Relaxed structures: Fm-3m ZrN(100) on Fm-3m YP(100)

8 cells of ZrN(100) on 5 of YP(100), with [010] along [01-3]; the film is strained by −2.1% and −2.1% in the plane and +0.9% along its normal. The learned potential PET-MAD placed the film on the substrate, for up to three pairs of terminations. DFT then relaxed up to 6 Å on each side of the interface, with the rest of the substrate held and the rest of the film rigid, and the same atoms of each slab alone.

The interface (48 N, 25 P, 25 Y and 48 Zr atoms), relaxed in r2SCAN+rVV10:
146
Lattice="4.009 8.018 0 -8.018 4.009 0 0 0 40.32" pbc="T T F"
P -2.004 2.008 7.189
P -6.013 6.017 7.189
P -2.004 6.017 7.189
P 2.005 6.017 7.189
P -2.004 10.026 7.189
Y -0.001 0.004 7.308
Y -4.01 4.013 7.308
Y -0.001 4.013 7.308
Y -4.01 8.022 7.308
Y -0.001 8.022 7.308
Y -2.005 2.006 10.035
Y -6.014 6.015 10.035
Y -2.005 6.015 10.035
Y 2.004 6.015 10.035
Y -2.005 10.024 10.035
P -0.003 0.002 10.062
P -4.012 4.011 10.062
P -0.003 4.011 10.062
P -4.012 8.02 10.062
P -0.003 8.02 10.062
Y 0 0 12.88
P -2.005 2.005 12.88
Y -4.009 4.009 12.88
Y 0 4.009 12.88
P -6.013 6.014 12.88
P -2.004 6.014 12.88
P 2.004 6.013 12.88
Y -4.009 8.018 12.88
Y 0 8.018 12.88
P -2.004 10.023 12.88
Y -1.973 1.991 15.697
P -4.01 4.008 15.682
P -0.007 4.019 15.739
Y -6.047 6.022 15.696
Y -2.004 5.992 15.684
Y 2.005 6.012 15.697
P -4.003 8.029 15.701
P -0.007 8.003 15.701
Y -2.007 10.042 15.685
P -4.004 12.013 15.74
Y -4.014 4.014 18.341
Y 0.037 7.957 18.353
Y -4.043 8.071 18.352
Y -0.116 3.939 18.525
Y -7.907 4.064 18.534
P -2.016 1.915 18.59
P -6.011 6.096 18.584
P -2.103 5.989 18.722
P -1.904 10.043 18.718
P 2.004 6.003 18.796
Zr -1.566 1.512 21.276
N -0.458 3.51 21.329
N -7.578 4.44 21.316
Zr -6.472 6.439 21.27
Zr -5.564 3.412 21.439
Zr -2.472 4.529 21.449
Zr 0.545 5.534 21.424
Zr -4.574 10.434 21.416
N -3.54 2.51 21.55
N -4.498 5.433 21.541
Zr -3.472 7.431 21.589
N 1.467 7.544 21.562
N -5.496 8.423 21.561
Zr -0.558 8.529 21.596
N -2.56 9.453 21.644
N -1.47 6.507 21.652
N -1.521 1.485 23.692
N -5.533 3.461 23.714
N -2.505 4.483 23.714
N 0.505 5.487 23.715
N -6.516 6.461 23.691
N -4.534 10.477 23.713
Zr -3.487 2.498 23.81
Zr -0.479 3.45 23.758
Zr -7.556 4.495 23.754
Zr -4.553 5.447 23.808
N -3.509 7.467 23.763
Zr 1.522 7.505 23.81
Zr -5.548 8.459 23.809
N -0.521 8.495 23.765
Zr -1.479 6.451 23.858
Zr -2.553 9.513 23.854
Zr -1.513 1.467 26.121
N -3.518 2.469 26.121
Zr -5.522 3.471 26.121
N -0.511 3.471 26.121
N -7.527 4.474 26.121
Zr -2.516 4.474 26.121
N -4.52 5.476 26.121
Zr 0.491 5.476 26.121
Zr -6.525 6.478 26.121
N -1.513 6.478 26.121
Zr -3.518 7.48 26.121
N 1.493 7.48 26.121
N -5.522 8.483 26.121
Zr -0.511 8.483 26.121
N -2.516 9.485 26.121
Zr -4.52 10.487 26.121
N -1.513 1.467 28.431
Zr -3.518 2.469 28.431
N -5.522 3.471 28.431
Zr -0.511 3.471 28.431
Zr -7.527 4.474 28.431
N -2.516 4.474 28.431
Zr -4.52 5.476 28.431
N 0.491 5.476 28.431
N -6.525 6.478 28.431
Zr -1.513 6.478 28.431
N -3.518 7.48 28.431
Zr 1.493 7.48 28.431
Zr -5.522 8.483 28.431
N -0.511 8.483 28.431
Zr -2.516 9.485 28.431
N -4.52 10.487 28.431
Zr -1.515 1.466 30.722
Zr -5.524 3.47 30.722
Zr -2.517 4.472 30.722
Zr 0.49 5.474 30.722
Zr -6.526 6.477 30.722
Zr -3.519 7.479 30.722
Zr -0.512 8.481 30.722
Zr -4.521 10.486 30.722
N -3.518 2.468 30.754
N -0.511 3.471 30.754
N -7.527 4.473 30.754
N -4.52 5.475 30.754
N -1.513 6.477 30.754
N 1.494 7.48 30.754
N -5.522 8.482 30.754
N -2.515 9.484 30.754
Zr -3.517 2.47 32.925
Zr -0.511 3.472 32.925
Zr -7.526 4.474 32.925
Zr -4.52 5.477 32.925
Zr -1.513 6.479 32.925
Zr 1.494 7.481 32.925
Zr -5.522 8.483 32.925
Zr -2.515 9.486 32.925
N -1.511 1.469 33.148
N -5.52 3.473 33.148
N -2.514 4.475 33.148
N 0.493 5.478 33.148
N -6.523 6.48 33.148
N -3.516 7.482 33.148
N -0.509 8.484 33.148
N -4.518 10.489 33.148

The strained slab of Fm-3m ZrN(100) alone (48 N and 48 Zr atoms), relaxed in r2SCAN+rVV10:
96
Lattice="4.009 8.018 0 -8.018 4.009 0 0 0 25.6" pbc="T T F"
N -3.521 2.464 6.956
N -0.515 3.466 6.956
N -7.53 4.468 6.956
N -4.524 5.471 6.956
N -1.517 6.473 6.956
N 1.49 7.475 6.956
N -5.526 8.477 6.956
N -2.519 9.48 6.956
Zr -1.517 1.462 7.123
Zr -5.526 3.466 7.123
Zr -2.519 4.468 7.123
Zr 0.487 5.471 7.123
Zr -6.528 6.473 7.123
Zr -3.521 7.475 7.123
Zr -0.515 8.477 7.123
Zr -4.524 10.482 7.123
N -1.517 1.462 9.326
N -5.526 3.466 9.326
N -2.519 4.468 9.326
N 0.488 5.471 9.326
N -6.528 6.473 9.326
N -3.522 7.475 9.326
N -0.515 8.477 9.326
N -4.524 10.482 9.326
Zr -3.522 2.464 9.356
Zr -0.515 3.466 9.356
Zr -7.53 4.468 9.356
Zr -4.524 5.471 9.356
Zr -1.517 6.473 9.356
Zr 1.49 7.475 9.356
Zr -5.526 8.477 9.356
Zr -2.519 9.479 9.356
Zr -1.517 1.461 11.645
N -3.522 2.464 11.645
Zr -5.526 3.466 11.645
N -0.515 3.466 11.645
N -7.531 4.468 11.645
Zr -2.519 4.468 11.645
N -4.524 5.47 11.645
Zr 0.487 5.47 11.645
Zr -6.528 6.473 11.645
N -1.517 6.473 11.645
Zr -3.522 7.475 11.645
N 1.49 7.475 11.645
N -5.526 8.477 11.645
Zr -0.515 8.477 11.645
N -2.519 9.479 11.645
Zr -4.524 10.482 11.645
N -1.517 1.461 13.955
Zr -3.522 2.464 13.955
N -5.526 3.466 13.955
Zr -0.515 3.466 13.955
Zr -7.531 4.468 13.955
N -2.519 4.468 13.955
Zr -4.524 5.47 13.955
N 0.487 5.47 13.955
N -6.528 6.473 13.955
Zr -1.517 6.473 13.955
N -3.522 7.475 13.955
Zr 1.49 7.475 13.955
Zr -5.526 8.477 13.955
N -0.515 8.477 13.955
Zr -2.519 9.479 13.955
N -4.524 10.482 13.955
Zr -1.519 1.46 16.246
Zr -5.528 3.465 16.246
Zr -2.521 4.467 16.246
Zr 0.486 5.469 16.246
Zr -6.53 6.471 16.246
Zr -3.523 7.474 16.246
Zr -0.516 8.476 16.246
Zr -4.525 10.48 16.246
N -3.521 2.463 16.279
N -0.515 3.465 16.279
N -7.53 4.467 16.279
N -4.524 5.47 16.279
N -1.517 6.472 16.279
N 1.49 7.474 16.279
N -5.526 8.476 16.279
N -2.519 9.479 16.279
Zr -3.521 2.465 18.449
Zr -0.514 3.467 18.449
Zr -7.53 4.469 18.449
Zr -4.524 5.471 18.449
Zr -1.517 6.473 18.449
Zr 1.49 7.476 18.449
Zr -5.526 8.478 18.449
Zr -2.519 9.48 18.449
N -1.515 1.463 18.672
N -5.524 3.468 18.672
N -2.518 4.47 18.672
N 0.489 5.472 18.672
N -6.527 6.474 18.672
N -3.52 7.477 18.672
N -0.513 8.479 18.672
N -4.522 10.483 18.672
